Relaxed structures from a DFT study of Ni(iPr-amd) adsorbed on Si-terminated NiSi2(111)

They can include metastable forms and reference structures, such as a clean host or a free molecule. Learned potentials proposed many of the starting structures, and made any amorphous part.

A slab (C8H17N2Ni49Si96), relaxed in rev-vdW-DF2 with the first 72 atoms held:
172
Lattice="13.3188 0 0 -6.6594 11.5344 0 0 0 30" pbc="T T F"
Si 2.22 0 6
Si 8.879 0 6
Si -1.11 1.922 6
Si 5.549 1.922 6
Si 2.22 3.845 6
Si 8.879 3.845 6
Si -1.11 5.767 6
Si 5.55 5.767 6
Si -4.44 7.69 6
Si 2.22 7.69 6
Si -1.11 9.612 6
Si 5.55 9.612 6
Ni 4.44 0 6.785
Ni 11.099 0 6.785
Ni 1.11 1.922 6.785
Ni 7.769 1.922 6.785
Ni -2.22 3.845 6.785
Ni 4.44 3.845 6.785
Ni 1.11 5.767 6.785
Ni 7.769 5.767 6.785
Ni -2.22 7.69 6.785
Ni 4.44 7.69 6.785
Ni -5.549 9.612 6.785
Ni 1.11 9.612 6.785
Si 0 0 7.57
Si 6.659 0 7.57
Si 3.33 1.922 7.57
Si 9.989 1.922 7.57
Si 0 3.845 7.57
Si 6.659 3.845 7.57
Si -3.33 5.767 7.57
Si 3.33 5.767 7.57
Si 0 7.69 7.57
Si 6.659 7.69 7.57
Si -3.33 9.612 7.57
Si 3.33 9.612 7.57
Si 4.44 0 9.139
Si 11.099 0 9.139
Si 1.11 1.922 9.139
Si 7.769 1.922 9.139
Si -2.22 3.845 9.139
Si 4.44 3.845 9.139
Si 1.11 5.767 9.139
Si 7.769 5.767 9.139
Si -2.22 7.69 9.139
Si 4.44 7.69 9.139
Si -5.549 9.612 9.139
Si 1.11 9.612 9.139
Ni 0 0 9.924
Ni 6.659 0 9.924
Ni 3.33 1.922 9.924
Ni 9.989 1.922 9.924
Ni 0 3.845 9.924
Ni 6.659 3.845 9.924
Ni -3.33 5.767 9.924
Ni 3.33 5.767 9.924
Ni 0 7.69 9.924
Ni 6.659 7.69 9.924
Ni -3.33 9.612 9.924
Ni 3.33 9.612 9.924
Si 2.22 0 10.709
Si 8.879 0 10.709
Si -1.11 1.922 10.709
Si 5.549 1.922 10.709
Si 2.22 3.845 10.709
Si 8.879 3.845 10.709
Si -1.11 5.767 10.709
Si 5.55 5.767 10.709
Si -4.44 7.69 10.709
Si 2.22 7.69 10.709
Si -1.11 9.612 10.709
Si 5.55 9.612 10.709
Si 0.003 0.022 12.281
Si 6.665 0.006 12.28
Si 3.332 1.93 12.28
Si 9.996 1.934 12.274
Si 6.66 3.845 12.277
Si 0.001 3.861 12.281
Si -3.317 5.771 12.272
Si 3.335 5.779 12.274
Si 0.017 7.704 12.281
Si 6.656 7.703 12.272
Si -3.317 9.635 12.274
Si 3.342 9.622 12.281
Ni -4.433 7.701 13.007
Ni 2.223 0.009 13.066
Ni 8.888 0.008 13.063
Ni -1.113 1.943 13.079
Ni 5.548 1.92 13.076
Ni 2.221 3.857 13.062
Ni 8.884 3.851 13.063
Ni -1.107 5.787 13.076
Ni 5.552 5.774 13.062
Ni 2.238 7.698 13.079
Ni -1.103 9.62 13.066
Ni 5.564 9.624 13.076
Si 7.771 1.926 13.848
Si 4.441 3.849 13.846
Si 7.775 5.777 13.83
Si 11.106 0.006 13.858
Si 1.115 1.923 13.857
Si -2.219 3.859 13.878
Si 1.111 5.777 13.857
Si -2.217 7.708 13.875
Si 4.451 7.697 13.877
Si -5.537 9.623 13.874
Si 1.108 9.617 13.858
Si -2.227 11.524 13.882
Si -4.427 7.714 15.287
Si 8.893 0.01 15.438
Si 8.887 3.848 15.442
Si 2.219 3.863 15.436
Si 5.548 5.775 15.439
Si 2.22 0 15.478
Si -1.109 1.937 15.463
Si 5.544 1.912 15.454
Si -1.105 5.792 15.461
Si 2.232 7.697 15.463
Si -1.109 9.616 15.479
Si 5.565 9.628 15.462
Ni 7.774 5.776 16.115
Ni 11.107 0.014 16.167
Ni 1.107 1.942 16.16
Ni 7.772 1.927 16.153
Ni 4.439 3.849 16.15
Ni -2.219 3.863 16.2
Ni 1.116 5.782 16.166
Ni -2.217 7.712 16.182
Ni 4.455 7.698 16.199
Ni -5.538 9.623 16.181
Ni 1.13 9.62 16.16
Ni -2.234 11.511 16.193
Si 0.016 0.006 16.928
Si 6.677 -0.001 16.877
Si 3.321 1.935 16.869
Si 9.987 1.932 16.91
Si 0.008 3.863 16.902
Si 6.659 3.851 16.881
Si -3.31 5.76 16.916
Si 3.337 5.77 16.909
Si -0.003 7.708 16.928
Si 6.645 7.694 16.916
Si 3.343 9.627 16.903
Si -3.323 9.649 17.279
Ni 8.857 7.649 17.537
H 4.563 0.01 18.642
H 8.211 5.171 19.148
N -3.206 9.912 19.094
H 6.353 6.888 19.488
N -4.341 7.909 19.457
H 2.427 0.803 19.638
C -2.45 11.094 19.584
H -0.592 9.991 19.783
C -3.772 8.995 19.942
H 9.768 5.363 20.002
C 8.679 5.506 20.084
C 3.351 0.659 20.219
H 3.912 1.607 20.189
C -1.167 10.744 20.343
H 6.117 0.113 20.425
C 8.333 6.959 20.398
C 6.818 7.176 20.444
H 6.566 8.229 20.637
H 8.308 4.861 20.896
H 6.37 6.556 21.235
H 3.07 0.48 21.266
H 8.726 7.149 21.406
C -3.753 9.247 21.434
H -1.335 10.362 21.359
H -3.329 10.214 21.684
H -4.773 9.212 21.84
H -3.159 8.477 21.949

A slab (C8H17N2Ni49Si96), relaxed in rev-vdW-DF2 with the first 72 atoms held:
172
Lattice="13.3188 0 0 -6.6594 11.5344 0 0 0 30" pbc="T T F"
Si 2.22 0 6
Si 8.879 0 6
Si -1.11 1.922 6
Si 5.549 1.922 6
Si 2.22 3.845 6
Si 8.879 3.845 6
Si -1.11 5.767 6
Si 5.55 5.767 6
Si -4.44 7.69 6
Si 2.22 7.69 6
Si -1.11 9.612 6
Si 5.55 9.612 6
Ni 4.44 0 6.785
Ni 11.099 0 6.785
Ni 1.11 1.922 6.785
Ni 7.769 1.922 6.785
Ni -2.22 3.845 6.785
Ni 4.44 3.845 6.785
Ni 1.11 5.767 6.785
Ni 7.769 5.767 6.785
Ni -2.22 7.69 6.785
Ni 4.44 7.69 6.785
Ni -5.549 9.612 6.785
Ni 1.11 9.612 6.785
Si 0 0 7.57
Si 6.659 0 7.57
Si 3.33 1.922 7.57
Si 9.989 1.922 7.57
Si 0 3.845 7.57
Si 6.659 3.845 7.57
Si -3.33 5.767 7.57
Si 3.33 5.767 7.57
Si 0 7.69 7.57
Si 6.659 7.69 7.57
Si -3.33 9.612 7.57
Si 3.33 9.612 7.57
Si 4.44 0 9.139
Si 11.099 0 9.139
Si 1.11 1.922 9.139
Si 7.769 1.922 9.139
Si -2.22 3.845 9.139
Si 4.44 3.845 9.139
Si 1.11 5.767 9.139
Si 7.769 5.767 9.139
Si -2.22 7.69 9.139
Si 4.44 7.69 9.139
Si -5.549 9.612 9.139
Si 1.11 9.612 9.139
Ni 0 0 9.924
Ni 6.659 0 9.924
Ni 3.33 1.922 9.924
Ni 9.989 1.922 9.924
Ni 0 3.845 9.924
Ni 6.659 3.845 9.924
Ni -3.33 5.767 9.924
Ni 3.33 5.767 9.924
Ni 0 7.69 9.924
Ni 6.659 7.69 9.924
Ni -3.33 9.612 9.924
Ni 3.33 9.612 9.924
Si 2.22 0 10.709
Si 8.879 0 10.709
Si -1.11 1.922 10.709
Si 5.549 1.922 10.709
Si 2.22 3.845 10.709
Si 8.879 3.845 10.709
Si -1.11 5.767 10.709
Si 5.55 5.767 10.709
Si -4.44 7.69 10.709
Si 2.22 7.69 10.709
Si -1.11 9.612 10.709
Si 5.55 9.612 10.709
Si 0.01 0.002 12.272
Si 6.672 0.01 12.28
Si 3.348 1.934 12.278
Si 9.982 1.934 12.274
Si 0.01 3.865 12.272
Si 6.671 3.858 12.281
Si -3.33 5.786 12.281
Si 3.336 5.78 12.274
Si 0.006 7.694 12.281
Si 6.665 7.707 12.28
Si -3.323 9.622 12.274
Si 3.329 9.614 12.281
Ni -1.108 1.932 13.005
Ni 2.229 0.009 13.061
Ni 8.887 0.006 13.067
Ni 5.569 1.932 13.076
Ni 2.228 3.856 13.062
Ni 8.887 3.857 13.067
Ni -1.11 5.769 13.076
Ni 5.555 5.782 13.063
Ni -4.439 7.71 13.079
Ni 2.221 7.688 13.081
Ni -1.104 9.617 13.062
Ni 5.549 9.628 13.076
Si 4.447 0.005 13.845
Si 1.108 1.929 13.827
Si 4.446 3.852 13.846
Si 11.094 0.011 13.875
Si 7.793 1.928 13.884
Si 11.093 3.845 13.874
Si 1.108 5.768 13.878
Si 7.776 5.769 13.857
Si -2.217 7.692 13.858
Si 4.442 7.699 13.859
Si -5.551 9.623 13.877
Si 1.118 9.622 13.859
Si -1.114 1.931 15.286
Si 2.235 0.004 15.439
Si 2.232 3.861 15.442
Si 5.554 5.788 15.437
Si -1.103 9.612 15.437
Si 8.899 0.015 15.48
Si 5.578 1.934 15.454
Si 8.893 3.852 15.481
Si -1.114 5.765 15.461
Si -4.431 7.707 15.463
Si 2.227 7.694 15.464
Si 5.549 9.629 15.461
Ni 4.456 0.005 16.149
Ni 1.121 1.933 16.111
Ni 11.104 0.016 16.182
Ni 7.811 1.933 16.195
Ni 11.098 3.841 16.18
Ni 4.453 3.858 16.151
Ni 1.113 5.77 16.201
Ni 7.772 5.792 16.16
Ni -2.214 7.696 16.166
Ni 4.443 7.701 16.168
Ni -5.544 9.631 16.199
Ni 1.116 9.611 16.162
Si 3.344 1.929 16.878
Si 0.017 3.874 16.917
Si 6.667 3.872 16.874
Si -3.325 5.764 16.927
Si 3.342 5.772 16.91
Si 0.001 7.699 16.902
Si 6.661 7.704 16.904
Si -3.315 9.627 16.908
Si 3.337 9.634 16.93
Si -6.634 11.53 16.914
Si 0.012 11.532 16.871
Si 9.972 1.92 17.275
Ni -1.046 1.931 17.536
H 7.717 2.061 18.636
N 9.683 1.888 19.089
H 1.427 2.577 19.148
H 0.845 0.117 19.495
N 11.986 1.899 19.456
C 8.283 1.973 19.579
H 1.413 11.343 19.647
H 8.344 4.133 19.775
C 10.759 1.85 19.938
H 0.494 3.841 19.996
C 0.905 2.823 20.082
H 6.636 0.714 20.171
C 7.737 0.689 20.216
C 7.965 3.264 20.336
C -0.191 1.809 20.399
H 6.872 3.372 20.418
C 0.365 0.383 20.451
H 6.232 11.18 20.647
H 1.647 2.82 20.896
H 1.126 0.301 21.242
H 8.015 0.541 21.269
C 10.529 1.734 21.429
H -0.551 2.061 21.406
H 8.381 3.304 21.352
H 9.479 1.613 21.676
H 11.07 0.867 21.833
H 10.895 2.632 21.949

A slab (C8H17N2Ni49Si96), relaxed in rev-vdW-DF2 with the first 72 atoms held:
172
Lattice="13.3188 0 0 -6.6594 11.5344 0 0 0 30" pbc="T T F"
Si 2.22 0 6
Si 8.879 0 6
Si -1.11 1.922 6
Si 5.549 1.922 6
Si 2.22 3.845 6
Si 8.879 3.845 6
Si -1.11 5.767 6
Si 5.55 5.767 6
Si -4.44 7.69 6
Si 2.22 7.69 6
Si -1.11 9.612 6
Si 5.55 9.612 6
Ni 4.44 0 6.785
Ni 11.099 0 6.785
Ni 1.11 1.922 6.785
Ni 7.769 1.922 6.785
Ni -2.22 3.845 6.785
Ni 4.44 3.845 6.785
Ni 1.11 5.767 6.785
Ni 7.769 5.767 6.785
Ni -2.22 7.69 6.785
Ni 4.44 7.69 6.785
Ni -5.549 9.612 6.785
Ni 1.11 9.612 6.785
Si 0 0 7.57
Si 6.659 0 7.57
Si 3.33 1.922 7.57
Si 9.989 1.922 7.57
Si 0 3.845 7.57
Si 6.659 3.845 7.57
Si -3.33 5.767 7.57
Si 3.33 5.767 7.57
Si 0 7.69 7.57
Si 6.659 7.69 7.57
Si -3.33 9.612 7.57
Si 3.33 9.612 7.57
Si 4.44 0 9.139
Si 11.099 0 9.139
Si 1.11 1.922 9.139
Si 7.769 1.922 9.139
Si -2.22 3.845 9.139
Si 4.44 3.845 9.139
Si 1.11 5.767 9.139
Si 7.769 5.767 9.139
Si -2.22 7.69 9.139
Si 4.44 7.69 9.139
Si -5.549 9.612 9.139
Si 1.11 9.612 9.139
Ni 0 0 9.924
Ni 6.659 0 9.924
Ni 3.33 1.922 9.924
Ni 9.989 1.922 9.924
Ni 0 3.845 9.924
Ni 6.659 3.845 9.924
Ni -3.33 5.767 9.924
Ni 3.33 5.767 9.924
Ni 0 7.69 9.924
Ni 6.659 7.69 9.924
Ni -3.33 9.612 9.924
Ni 3.33 9.612 9.924
Si 2.22 0 10.709
Si 8.879 0 10.709
Si -1.11 1.922 10.709
Si 5.549 1.922 10.709
Si 2.22 3.845 10.709
Si 8.879 3.845 10.709
Si -1.11 5.767 10.709
Si 5.55 5.767 10.709
Si -4.44 7.69 10.709
Si 2.22 7.69 10.709
Si -1.11 9.612 10.709
Si 5.55 9.612 10.709
Si 0.002 0.022 12.281
Si 6.665 0.006 12.28
Si 3.332 1.93 12.28
Si 9.996 1.934 12.274
Si 6.661 3.846 12.277
Si 0.001 3.861 12.282
Si -3.316 5.771 12.271
Si 3.335 5.778 12.274
Si 0.016 7.703 12.281
Si 6.656 7.703 12.272
Si -3.317 9.634 12.274
Si 3.341 9.621 12.28
Ni -4.432 7.7 13.007
Ni 2.222 0.01 13.065
Ni 8.889 0.008 13.062
Ni -1.112 1.943 13.08
Ni 5.549 1.922 13.074
Ni 2.221 3.856 13.063
Ni 8.885 3.852 13.064
Ni -1.108 5.787 13.078
Ni 5.553 5.774 13.062
Ni 2.238 7.697 13.078
Ni -1.103 9.619 13.066
Ni 5.562 9.625 13.073
Si 7.772 1.927 13.847
Si 4.441 3.848 13.848
Si 7.776 5.777 13.832
Si 11.106 0.007 13.858
Si 1.115 1.923 13.86
Si -2.219 3.859 13.881
Si 1.111 5.776 13.858
Si -2.217 7.708 13.879
Si 4.45 7.696 13.875
Si -5.538 9.622 13.867
Si 1.108 9.617 13.857
Si -2.226 11.525 13.876
Si -4.429 7.712 15.289
Si 8.893 0.011 15.436
Si 2.219 3.861 15.44
Si 8.889 3.852 15.444
Si 5.546 5.774 15.44
Si 2.22 0.001 15.475
Si -1.109 1.938 15.465
Si 5.545 1.915 15.452
Si -1.11 5.794 15.465
Si 2.23 7.697 15.462
Si -1.11 9.616 15.479
Si 5.56 9.63 15.458
Ni 7.774 5.775 16.118
Ni 11.106 0.016 16.167
Ni 1.108 1.941 16.164
Ni 7.774 1.93 16.151
Ni 4.438 3.849 16.154
Ni -2.219 3.865 16.204
Ni 1.114 5.782 16.166
Ni -2.222 7.715 16.186
Ni 4.452 7.698 16.196
Ni -5.542 9.623 16.169
Ni 1.13 9.62 16.158
Ni -2.231 11.516 16.181
Si 0.015 0.004 16.928
Si 6.681 0.003 16.872
Si 3.324 1.928 16.88
Si 9.987 1.933 16.91
Si 0.008 3.863 16.903
Si 6.658 3.85 16.881
Si -3.311 5.761 16.935
Si 3.336 5.77 16.91
Si -0.004 7.708 16.926
Si 6.644 7.695 16.904
Si 3.342 9.627 16.902
Si -3.341 9.668 17.257
Ni 8.854 7.652 17.541
H -1.919 11.413 18.652
N -3.3 9.985 19.053
H 8.036 5.292 19.17
H 6.195 7.026 19.481
N -4.466 8.006 19.459
C -2.346 10.999 19.58
H -0.72 9.563 19.707
H 2.767 0.989 19.834
C -4.001 9.157 19.899
H 9.583 5.471 20.042
C 8.496 5.628 20.109
H 4.421 1.522 20.192
C 3.717 0.681 20.298
C -1.169 10.361 20.319
C 8.167 7.089 20.405
C 6.655 7.322 20.437
H -0.395 11.123 20.501
H 6.407 8.379 20.616
H 8.105 4.999 20.924
H 6.193 6.715 21.23
H -4.799 10.655 21.179
C -4.301 9.683 21.284
H -1.448 9.931 21.293
H 3.554 0.526 21.372
H 8.572 7.282 21.411
H -4.968 9.032 21.849
H -3.391 9.84 21.877

A slab (C8H17N2Ni49Si96), relaxed in rev-vdW-DF2 with the first 72 atoms held:
172
Lattice="13.3188 0 0 -6.6594 11.5344 0 0 0 30" pbc="T T F"
Si 2.22 0 6
Si 8.879 0 6
Si -1.11 1.922 6
Si 5.549 1.922 6
Si 2.22 3.845 6
Si 8.879 3.845 6
Si -1.11 5.767 6
Si 5.55 5.767 6
Si -4.44 7.69 6
Si 2.22 7.69 6
Si -1.11 9.612 6
Si 5.55 9.612 6
Ni 4.44 0 6.785
Ni 11.099 0 6.785
Ni 1.11 1.922 6.785
Ni 7.769 1.922 6.785
Ni -2.22 3.845 6.785
Ni 4.44 3.845 6.785
Ni 1.11 5.767 6.785
Ni 7.769 5.767 6.785
Ni -2.22 7.69 6.785
Ni 4.44 7.69 6.785
Ni -5.549 9.612 6.785
Ni 1.11 9.612 6.785
Si 0 0 7.57
Si 6.659 0 7.57
Si 3.33 1.922 7.57
Si 9.989 1.922 7.57
Si 0 3.845 7.57
Si 6.659 3.845 7.57
Si -3.33 5.767 7.57
Si 3.33 5.767 7.57
Si 0 7.69 7.57
Si 6.659 7.69 7.57
Si -3.33 9.612 7.57
Si 3.33 9.612 7.57
Si 4.44 0 9.139
Si 11.099 0 9.139
Si 1.11 1.922 9.139
Si 7.769 1.922 9.139
Si -2.22 3.845 9.139
Si 4.44 3.845 9.139
Si 1.11 5.767 9.139
Si 7.769 5.767 9.139
Si -2.22 7.69 9.139
Si 4.44 7.69 9.139
Si -5.549 9.612 9.139
Si 1.11 9.612 9.139
Ni 0 0 9.924
Ni 6.659 0 9.924
Ni 3.33 1.922 9.924
Ni 9.989 1.922 9.924
Ni 0 3.845 9.924
Ni 6.659 3.845 9.924
Ni -3.33 5.767 9.924
Ni 3.33 5.767 9.924
Ni 0 7.69 9.924
Ni 6.659 7.69 9.924
Ni -3.33 9.612 9.924
Ni 3.33 9.612 9.924
Si 2.22 0 10.709
Si 8.879 0 10.709
Si -1.11 1.922 10.709
Si 5.549 1.922 10.709
Si 2.22 3.845 10.709
Si 8.879 3.845 10.709
Si -1.11 5.767 10.709
Si 5.55 5.767 10.709
Si -4.44 7.69 10.709
Si 2.22 7.69 10.709
Si -1.11 9.612 10.709
Si 5.55 9.612 10.709
Si 0.016 0.01 12.281
Si 6.656 0.009 12.272
Si 3.335 1.933 12.274
Si 10.002 1.941 12.271
Si 0.001 3.852 12.281
Si 6.66 3.866 12.279
Si -3.322 5.779 12.274
Si 3.332 5.782 12.28
Si 0.003 7.69 12.281
Si 6.664 7.707 12.281
Si -3.318 9.626 12.28
Si 3.343 9.611 12.274
Ni 8.887 0.006 13.005
Ni 2.237 0.011 13.079
Ni -1.108 1.924 13.076
Ni 5.552 1.935 13.062
Ni 2.222 3.852 13.064
Ni 8.885 3.858 13.061
Ni -1.112 5.767 13.081
Ni 5.547 5.789 13.076
Ni -4.43 7.702 13.062
Ni 2.222 7.698 13.068
Ni -1.095 9.619 13.076
Ni 5.555 9.625 13.067
Si 7.776 1.924 13.827
Si 4.441 3.853 13.847
Si 7.772 5.777 13.845
Si 4.45 0.004 13.877
Si 1.111 1.926 13.859
Si -2.219 3.844 13.877
Si 1.114 5.779 13.86
Si -2.213 7.696 13.858
Si 4.432 7.713 13.884
Si -5.552 9.619 13.856
Si 1.123 9.612 13.875
Si 4.442 11.531 13.873
Si 8.89 0.002 15.285
Si 5.545 1.937 15.442
Si 2.217 3.851 15.438
Si 8.885 3.865 15.439
Si -4.424 7.705 15.436
Si 2.229 0.015 15.463
Si -1.11 1.92 15.461
Si -1.111 5.776 15.464
Si 5.542 5.797 15.455
Si 2.224 7.711 15.482
Si -1.093 9.619 15.46
Si 5.547 9.631 15.48
Ni 7.771 1.937 16.111
Ni 7.774 5.787 16.149
Ni 4.452 0.013 16.199
Ni 11.097 0.003 16.179
Ni 1.113 1.931 16.167
Ni -2.221 3.849 16.2
Ni 4.438 3.861 16.152
Ni 1.104 5.77 16.162
Ni -2.212 7.699 16.167
Ni 4.428 7.732 16.196
Ni -5.532 9.627 16.159
Ni 1.126 9.622 16.182
Si 6.64 0.01 16.911
Si 13.313 0.003 16.927
Si 3.336 1.941 16.909
Si 9.996 1.954 16.917
Si 0.005 3.849 16.903
Si 6.663 3.864 16.879
Si -3.333 5.781 16.909
Si 3.319 5.773 16.879
Si 0.016 7.707 16.929
Si 6.675 7.71 16.868
Si -3.32 9.619 16.902
Si 3.355 9.609 17.276
Ni 8.85 0.059 17.534
H 4.392 7.603 18.639
H 6.992 1.833 19.148
N 3.519 9.374 19.092
H 9.399 2.605 19.489
N 2.343 11.354 19.455
C 4.173 8.133 19.582
H 6.135 9.068 19.637
H 2.295 7.063 19.778
C 3.001 10.319 19.939
H 6.396 0.375 19.991
C 7.052 1.255 20.08
H 6.099 7.381 20.193
C 5.552 8.338 20.219
C 3.236 7.188 20.337
C 8.488 0.844 20.396
C 9.419 2.059 20.445
H 3.711 6.198 20.414
H 10.46 1.764 20.644
H 6.669 1.888 20.895
H 9.094 2.754 21.235
H 5.533 8.673 21.265
H 8.46 0.408 21.404
H 2.988 7.517 21.356
C 3.202 10.171 21.432
H 3.835 9.326 21.682
H 3.671 11.076 21.845
H 2.237 10.031 21.941
